Relaxed structures: R-3m PtCoO2(01-12) on Cmcm Fe3Al2Si4(001)

4 cells of PtCoO2(01-12) on 3 of Fe3Al2Si4(001), with [4-1-3-1] along [310]; the film is strained by −1.7% and −3.5% in the plane and +2.2% along its normal. The learned potential PET-MAD placed the film on the substrate, for up to three pairs of terminations. DFT then relaxed up to 6 Å on each side of the interface, with the rest of the substrate held and the rest of the film rigid, and the same atoms of each slab alone.

The interface (18 Al, 20 Co, 27 Fe, 40 O, 20 Pt and 36 Si atoms), relaxed in r2SCAN+rVV10:
161
Lattice="5.431 6.0519 0 -5.431 6.0519 0 0 0 40.32" pbc="T T F"
Si -0.001 2.243 7.23
Si -1.813 4.209 7.219
Si 1.808 4.209 7.219
Si -1.811 8.294 7.23
Si 1.809 8.294 7.23
Si -0.003 10.261 7.219
Al -3.624 6.695 8.07
Al -0.003 6.695 8.07
Al 3.617 6.695 8.07
Fe -3.621 4.214 8.435
Fe 0 4.214 8.435
Fe 3.62 4.214 8.435
Fe -0.001 1.758 9.62
Si -1.81 3.074 9.636
Si 1.81 3.074 9.636
Si -1.813 5.482 9.594
Si 1.808 5.482 9.594
Fe -1.812 7.81 9.62
Fe 1.809 7.81 9.62
Si 0 9.126 9.636
Si -0.002 11.534 9.594
Fe -3.623 4.232 10.856
Fe -0.002 4.232 10.856
Fe 3.619 4.232 10.856
Al -3.622 6.73 10.99
Al -0.001 6.73 10.99
Al 3.62 6.73 10.99
Si 0.001 2.167 11.969
Si -1.809 8.219 11.969
Si 1.811 8.219 11.969
Si -1.81 3.865 12.224
Si 1.81 3.865 12.224
Si 0 9.917 12.224
Al -3.621 5.356 13.182
Al 0 5.356 13.182
Al 3.621 5.356 13.182
Fe -3.621 7.864 13.343
Fe 0 7.864 13.343
Fe 3.621 7.864 13.343
Si 0 0.555 14.579
Si 0 2.921 14.579
Fe -1.81 4.272 14.579
Fe 1.81 4.272 14.579
Si -1.81 6.607 14.579
Si 1.81 6.607 14.579
Si -1.81 8.973 14.579
Si 1.81 8.973 14.579
Fe 0 10.324 14.579
Fe -3.614 7.87 15.813
Fe -0.007 7.87 15.813
Fe 3.621 7.86 15.804
Al 3.621 5.349 15.977
Al -3.628 5.382 16.024
Al 0.007 5.382 16.024
Si -1.81 3.85 16.921
Si 1.821 3.835 16.936
Si -0.01 9.887 16.936
Si 0.002 2.169 17.218
Si -1.81 8.2 17.245
Si 1.808 8.221 17.218
Al 3.621 6.708 18.143
Fe -3.653 4.243 18.281
Fe 0.033 4.243 18.281
Fe 3.621 4.224 18.347
Al -3.624 6.728 18.262
Al 0.004 6.728 18.263
Fe -0.143 1.789 19.522
Si -1.81 3.327 19.508
Fe 1.954 7.841 19.522
Fe -1.81 7.869 19.528
Si 1.754 3.074 19.636
Si 1.866 5.475 19.629
Si 0.057 9.126 19.636
Si -0.055 11.527 19.628
Si -1.81 5.707 19.985
Fe -3.557 4.405 20.663
Fe -0.063 4.405 20.663
Fe 3.621 4.192 20.789
Al 3.622 6.785 21.131
Al -3.93 6.859 21.09
Al 0.31 6.858 21.09
O -3.209 3.741 22.338
O -0.408 3.74 22.338
O 2.348 3.784 22.349
O -0.535 9.835 22.349
Co -1.809 4.846 22.875
Co 0.901 4.875 22.901
Co 0.912 10.927 22.902
Pt -0.415 1.85 22.951
Co 3.622 4.914 23.004
Pt 2.229 7.902 22.951
Pt -3.124 7.957 23.058
Pt -0.493 7.957 23.058
O -3.151 5.996 23.558
O -0.467 5.996 23.558
O 2.233 6.02 23.574
O 5.012 6.02 23.574
O -1.809 4.323 24.762
O 0.915 4.329 24.815
O 0.898 10.381 24.815
O 3.622 4.345 24.864
Pt -1.809 2.444 25.367
Pt 0.909 2.452 25.421
Co -3.163 5.457 25.362
Co -0.455 5.457 25.362
Co 2.255 5.476 25.389
Pt 0.905 8.504 25.421
Co -0.442 11.528 25.389
Pt -1.809 8.507 25.454
O -4.511 6.604 25.968
O -1.809 6.599 25.965
O 0.893 6.604 25.968
O 3.622 6.613 25.966
O -3.165 4.929 27.193
O -0.452 4.929 27.193
O 2.264 4.933 27.201
O -0.451 10.985 27.201
Pt -0.451 3.041 27.776
Pt 2.265 3.041 27.776
Co -4.524 6.067 27.776
Co -1.809 6.067 27.776
Co 0.907 6.067 27.776
Co 3.622 6.067 27.776
Pt -0.451 9.093 27.776
Pt 2.265 9.093 27.776
O -0.45 1.151 28.352
O -3.166 7.203 28.352
O -0.45 7.203 28.352
O 2.265 7.203 28.352
O -4.524 5.532 29.58
O -1.808 5.532 29.58
O 0.907 5.532 29.58
O 3.623 5.532 29.58
Pt -1.81 3.636 30.131
Pt 0.905 3.636 30.131
Pt -1.81 9.688 30.131
Pt 0.905 9.688 30.131
Co -0.451 0.608 30.178
Co -3.167 6.66 30.178
Co -0.451 6.66 30.178
Co 2.264 6.66 30.178
O 0.907 1.743 30.741
O -1.808 7.795 30.741
O 0.907 7.795 30.741
O 3.622 7.795 30.741
O -3.165 6.136 32.008
O -0.45 6.136 32.008
O 2.266 6.136 32.008
O 4.981 6.136 32.008
Co 0.909 1.299 32.547
Pt -3.166 4.212 32.499
Pt -0.45 4.212 32.499
Pt 2.265 4.212 32.499
Co -1.807 7.351 32.547
Co 0.909 7.351 32.547
Co 3.624 7.351 32.547
Pt -0.45 10.264 32.499
O -0.45 2.364 33.128
O -3.165 8.416 33.128
O -0.45 8.416 33.128
O 2.266 8.416 33.128

The strained slab of R-3m PtCoO2(01-12) alone (20 Co, 40 O and 20 Pt atoms), relaxed in r2SCAN+rVV10:
80
Lattice="5.431 6.0519 0 -5.431 6.0519 0 0 0 24" pbc="T T F"
O -3.166 3.686 6.665
O -0.45 3.686 6.665
O 2.265 3.686 6.665
O -0.45 9.738 6.665
Co -1.808 4.751 7.233
Co 0.908 4.751 7.233
Co 3.623 4.751 7.233
Co 0.908 10.803 7.233
Pt -0.45 1.835 7.289
Pt -3.166 7.887 7.289
Pt -0.45 7.887 7.289
Pt 2.265 7.887 7.289
O -3.166 5.956 7.781
O -0.45 5.956 7.781
O 2.265 5.956 7.781
O 4.981 5.956 7.781
O -1.808 4.305 9.048
O 0.908 4.305 9.048
O 3.623 4.305 9.048
O 0.908 10.357 9.048
Pt -1.808 2.42 9.637
Pt 0.908 2.42 9.637
Co -3.166 5.445 9.598
Co -0.45 5.445 9.598
Co 2.265 5.445 9.598
Pt -1.807 8.472 9.637
Pt 0.908 8.472 9.637
Co -0.45 11.497 9.598
O -4.523 6.581 10.191
O -1.808 6.581 10.191
O 0.908 6.581 10.191
O 3.623 6.581 10.191
O -3.166 4.905 11.427
O -0.45 4.905 11.427
O 2.265 4.905 11.427
O -0.45 10.957 11.427
Pt -0.45 3.014 12.002
Pt 2.265 3.014 12.002
Co -4.524 6.04 12.002
Co -1.808 6.04 12.002
Co 0.907 6.04 12.002
Co 3.623 6.04 12.002
Pt -0.45 9.066 12.002
Pt 2.265 9.066 12.002
O -0.45 1.123 12.578
O -3.165 7.175 12.578
O -0.45 7.175 12.578
O 2.266 7.175 12.578
O -4.523 5.505 13.806
O -1.808 5.505 13.806
O 0.908 5.505 13.806
O 3.623 5.505 13.806
Co -0.451 0.581 14.403
Pt -1.81 3.609 14.357
Pt 0.906 3.609 14.357
Co -3.166 6.633 14.403
Co -0.451 6.633 14.403
Co 2.265 6.633 14.403
Pt -1.81 9.661 14.357
Pt 0.906 9.661 14.357
O 0.908 1.716 14.967
O -1.808 7.768 14.967
O 0.908 7.768 14.967
O 3.623 7.768 14.967
O -3.165 6.109 16.233
O -0.449 6.109 16.233
O 2.266 6.109 16.233
O 4.982 6.109 16.233
Pt -3.165 4.185 16.725
Pt -0.449 4.185 16.725
Pt 2.266 4.185 16.725
Pt -0.449 10.237 16.725
Co 0.909 1.271 16.773
Co -1.806 7.323 16.773
Co 0.909 7.323 16.773
Co 3.625 7.323 16.773
O -0.449 2.337 17.353
O -3.164 8.389 17.353
O -0.449 8.389 17.353
O 2.267 8.389 17.353

The interface (18 Al, 20 Co, 27 Fe, 40 O, 20 Pt and 36 Si atoms), relaxed in r2SCAN+rVV10:
161
Lattice="5.431 6.0519 0 -5.431 6.0519 0 0 0 40.32" pbc="T T F"
Al -3.622 6.747 7.255
Al -0.001 6.747 7.255
Al 3.62 6.747 7.255
Fe -3.619 4.319 7.49
Fe 0.001 4.319 7.49
Fe 3.622 4.319 7.49
Si -1.808 3.074 8.274
Si 1.812 3.074 8.274
Si 0.002 9.126 8.274
Si -1.808 5.475 8.524
Si 1.812 5.476 8.524
Si 0.002 11.527 8.524
Fe 0 1.764 8.643
Fe -1.81 7.816 8.643
Fe 1.81 7.816 8.643
Fe -3.625 4.233 9.842
Fe -0.004 4.233 9.842
Fe 3.617 4.233 9.842
Al -3.621 6.731 9.99
Al 0 6.731 9.99
Al 3.62 6.731 9.99
Si 0.001 2.186 10.921
Si -1.809 8.238 10.921
Si 1.811 8.238 10.921
Si -1.811 3.878 11.185
Si 1.809 3.878 11.185
Si -0.001 9.93 11.185
Al -3.621 5.356 12.152
Al 0 5.356 12.152
Al 3.621 5.356 12.152
Fe -3.621 7.864 12.312
Fe 0 7.864 12.312
Fe 3.621 7.864 12.312
Si 0 0.555 13.549
Si 0 2.921 13.549
Fe -1.81 4.272 13.549
Fe 1.81 4.272 13.549
Si -1.81 6.607 13.549
Si 1.81 6.607 13.549
Si -1.81 8.973 13.549
Si 1.81 8.973 13.549
Fe 0 10.324 13.549
Fe -3.621 7.864 14.786
Fe 0 7.864 14.786
Fe 3.621 7.864 14.786
Al -3.621 5.356 14.946
Al 0 5.356 14.946
Al 3.621 5.356 14.946
Si -1.813 3.87 15.884
Si 1.81 3.863 15.863
Si 0.002 9.922 15.884
Si -0.002 2.185 16.147
Si -1.809 8.237 16.147
Si 1.81 8.247 16.174
Fe 0.007 4.254 17.192
Fe 3.614 4.254 17.192
Al -3.621 6.753 17.193
Al -0.008 6.75 17.168
Al 3.628 6.75 17.168
Fe -3.621 4.25 17.305
Si 1.81 3.076 18.437
Si -1.836 3.178 18.459
Si 1.81 5.506 18.485
Si 0.025 9.229 18.46
Fe -0.058 1.793 18.566
Si -1.836 5.561 18.623
Fe -1.754 7.845 18.567
Si 0.024 11.613 18.621
Fe 1.81 7.867 18.725
Fe 0.016 4.28 19.505
Fe 3.604 4.28 19.505
Fe -3.622 4.409 19.783
Al 0.102 6.618 20.243
Al 3.517 6.619 20.243
Si -0.024 2.526 20.773
Si 1.81 4.341 20.822
Al -3.621 6.586 20.794
Si -1.785 8.579 20.775
Si -1.661 4.371 20.931
Si -0.151 10.426 20.93
Si 1.809 8.682 20.974
O 0.348 6.454 22.094
O 3.268 6.454 22.094
O -4.845 6.476 22.329
O -2.401 6.476 22.328
Co -1.007 5.312 22.826
Co 1.808 5.335 22.758
Co 4.623 5.313 22.826
Pt 0.401 8.345 22.892
Pt 3.215 8.345 22.893
Pt 0.483 2.323 23.039
Co -3.623 5.279 23.033
Pt -2.298 8.375 23.039
O 0.428 4.277 23.486
O 3.188 4.277 23.486
O -2.258 4.182 23.611
O 0.443 10.234 23.61
O -3.623 5.918 24.819
O -0.905 5.944 24.802
O 1.808 5.946 24.751
O 4.52 5.944 24.802
Co 0.454 4.816 25.329
Co 3.162 4.816 25.329
Pt -0.915 1.757 25.41
Co -2.252 4.793 25.387
Pt -3.623 7.816 25.399
Pt -0.901 7.809 25.411
Pt 1.808 7.803 25.378
Co 0.436 10.845 25.387
O 1.808 3.665 25.934
O -0.897 3.667 25.951
O -0.919 9.718 25.951
O 1.808 9.708 25.955
O -2.265 5.343 27.185
O 0.453 5.34 27.165
O 3.163 5.34 27.165
O 0.45 11.395 27.185
Pt 0.45 1.179 27.756
Co -3.623 4.205 27.756
Co -0.908 4.205 27.756
Co 1.808 4.205 27.756
Pt -2.265 7.231 27.756
Pt 0.45 7.231 27.756
Pt 3.166 7.231 27.756
Co -0.908 10.257 27.756
O -2.265 3.069 28.333
O 0.451 3.069 28.333
O -2.265 9.121 28.333
O 0.451 9.121 28.333
O -3.623 4.74 29.561
O -0.908 4.74 29.561
O 1.808 4.74 29.561
O -0.908 10.791 29.561
Pt -3.625 6.636 30.112
Pt -0.909 6.636 30.112
Pt 1.806 6.636 30.112
Pt 4.522 6.636 30.112
Co -2.266 3.612 30.158
Co 0.45 3.612 30.158
Co 3.165 3.612 30.158
Co 0.45 9.664 30.158
O -0.908 2.477 30.722
O 1.808 2.477 30.722
O -0.908 8.529 30.722
O 1.808 8.529 30.722
O -2.264 4.136 31.988
O 0.451 4.136 31.988
O 3.167 4.136 31.988
O 0.451 10.188 31.988
Co -0.906 2.921 32.528
Co 1.81 2.921 32.528
Pt -4.98 6.059 32.48
Pt -2.265 6.059 32.48
Pt 0.451 6.059 32.48
Pt 3.166 6.059 32.48
Co -0.906 8.973 32.528
Co 1.81 8.973 32.528
O 0.451 1.856 33.108
O -2.264 7.908 33.108
O 0.451 7.908 33.108
O 3.167 7.908 33.108

The interface (18 Al, 20 Co, 27 Fe, 40 O, 20 Pt and 36 Si atoms), relaxed in r2SCAN+rVV10:
161
Lattice="5.431 6.0519 0 -5.431 6.0519 0 0 0 40.32" pbc="T T F"
Si 0.017 2.379 7.07
Si -1.793 8.431 7.07
Si 1.828 8.431 7.07
Al -3.617 6.731 7.752
Al 0.004 6.731 7.752
Al 3.624 6.731 7.752
Fe -3.62 4.289 8.213
Fe 0.001 4.289 8.213
Fe 3.621 4.289 8.213
Si -1.811 3.118 9.178
Si 1.809 3.118 9.178
Si -1.811 5.504 9.207
Si 1.81 5.504 9.207
Si -0.001 9.17 9.178
Si 0 11.556 9.207
Fe -0.002 1.771 9.343
Fe -1.813 7.823 9.343
Fe 1.808 7.823 9.343
Fe -3.623 4.229 10.584
Fe -0.002 4.229 10.584
Fe 3.619 4.229 10.584
Al -3.622 6.725 10.674
Al -0.001 6.725 10.674
Al 3.619 6.725 10.674
Si 0.001 2.164 11.659
Si -1.81 8.216 11.659
Si 1.811 8.216 11.659
Si -1.811 3.866 11.928
Si 1.81 3.866 11.928
Si -0.001 9.918 11.928
Al -3.621 5.356 12.885
Al 0 5.356 12.885
Al 3.621 5.356 12.885
Fe -3.621 7.864 13.046
Fe 0 7.864 13.046
Fe 3.621 7.864 13.046
Si 0 0.555 14.283
Si 0 2.921 14.283
Fe -1.81 4.272 14.283
Fe 1.81 4.272 14.283
Si -1.81 6.607 14.283
Si 1.81 6.607 14.283
Si -1.81 8.973 14.283
Si 1.81 8.973 14.283
Fe 0 10.324 14.283
Fe -3.621 7.864 15.519
Fe 0 7.864 15.519
Fe 3.621 7.864 15.519
Al -3.621 5.356 15.68
Al 0 5.356 15.68
Al 3.621 5.356 15.68
Si -1.81 3.841 16.616
Si 1.802 3.859 16.618
Si 0.008 9.911 16.618
Si -0.006 2.176 16.935
Si -1.81 8.237 16.909
Si 1.817 8.228 16.935
Al -3.624 6.738 17.898
Al 0.004 6.738 17.898
Fe -3.593 4.235 17.985
Fe -0.028 4.235 17.984
Fe 3.621 4.253 17.953
Al 3.621 6.745 18.001
Si -1.81 5.447 19.229
Fe 0.099 1.812 19.34
Si 1.833 3.243 19.252
Fe -1.811 7.854 19.296
Fe 1.712 7.864 19.34
Si -0.023 9.294 19.252
Si -1.81 3.007 19.492
Si 1.799 5.608 19.518
Si 0.011 11.659 19.517
Fe -3.613 4.327 20.319
Fe -0.007 4.327 20.319
Fe 3.62 4.376 20.272
Al -3.447 6.67 20.793
Al -0.174 6.67 20.793
Al 3.621 6.605 21.239
Si 0.481 2.627 21.51
Si -1.81 8.714 21.509
Si 1.329 8.679 21.51
O -3.169 6.084 22.514
O -0.452 6.084 22.515
O 2.323 6.059 22.551
O 4.919 6.059 22.551
Co -1.81 4.921 23.125
Co 0.882 4.891 23.072
Co 3.621 4.851 23.129
Co 0.928 10.943 23.073
Pt -3.219 7.97 23.276
Pt -0.401 7.97 23.276
Pt -0.504 1.865 23.398
Pt 2.314 7.917 23.398
O -3.146 3.836 23.836
O -0.475 3.836 23.836
O 2.225 3.827 23.824
O -0.414 9.879 23.824
O -1.81 5.517 25.034
O -4.526 5.513 25.055
O 0.906 5.513 25.055
O 3.621 5.497 25.072
Co -3.167 4.386 25.633
Co -0.454 4.386 25.633
Co 2.255 4.377 25.637
Co -0.445 10.429 25.637
Pt 0.909 1.323 25.71
Pt -1.81 7.391 25.65
Pt 0.902 7.375 25.711
Pt 3.621 7.366 25.733
O -1.81 3.238 26.243
O 0.898 3.239 26.242
O -1.81 9.288 26.231
O 0.913 9.291 26.242
O -3.168 4.912 27.464
O -0.453 4.912 27.464
O 2.263 4.911 27.463
O -0.453 10.963 27.463
Pt -0.452 0.749 28.05
Co -1.81 3.775 28.05
Co 0.905 3.775 28.05
Pt -3.168 6.801 28.05
Pt -0.452 6.801 28.05
Pt 2.263 6.801 28.05
Co -1.81 9.826 28.05
Co 0.905 9.826 28.05
O -0.452 2.639 28.627
O 2.264 2.639 28.627
O -0.452 8.691 28.627
O 2.264 8.691 28.627
O -1.81 4.309 29.855
O 0.905 4.309 29.855
O 3.621 4.309 29.855
O 0.905 10.361 29.855
Pt -4.527 6.206 30.406
Pt -1.812 6.206 30.406
Pt 0.904 6.206 30.406
Pt 3.619 6.206 30.406
Co -0.453 3.182 30.452
Co 2.263 3.182 30.452
Co -0.453 9.234 30.452
Co 2.263 9.234 30.452
O -1.81 2.047 31.016
O 0.905 2.047 31.016
O -1.81 8.098 31.016
O 0.905 8.098 31.016
O -3.167 3.705 32.282
O -0.451 3.705 32.282
O 2.264 3.705 32.282
O -0.451 9.757 32.282
Co -1.808 2.491 32.822
Co 0.907 2.491 32.822
Pt -3.167 5.629 32.774
Pt -0.452 5.629 32.774
Pt 2.264 5.629 32.774
Pt 4.979 5.629 32.774
Co -1.808 8.543 32.822
Co 0.907 8.543 32.822
O -0.451 1.426 33.402
O -3.167 7.478 33.402
O -0.451 7.478 33.402
O 2.264 7.478 33.402
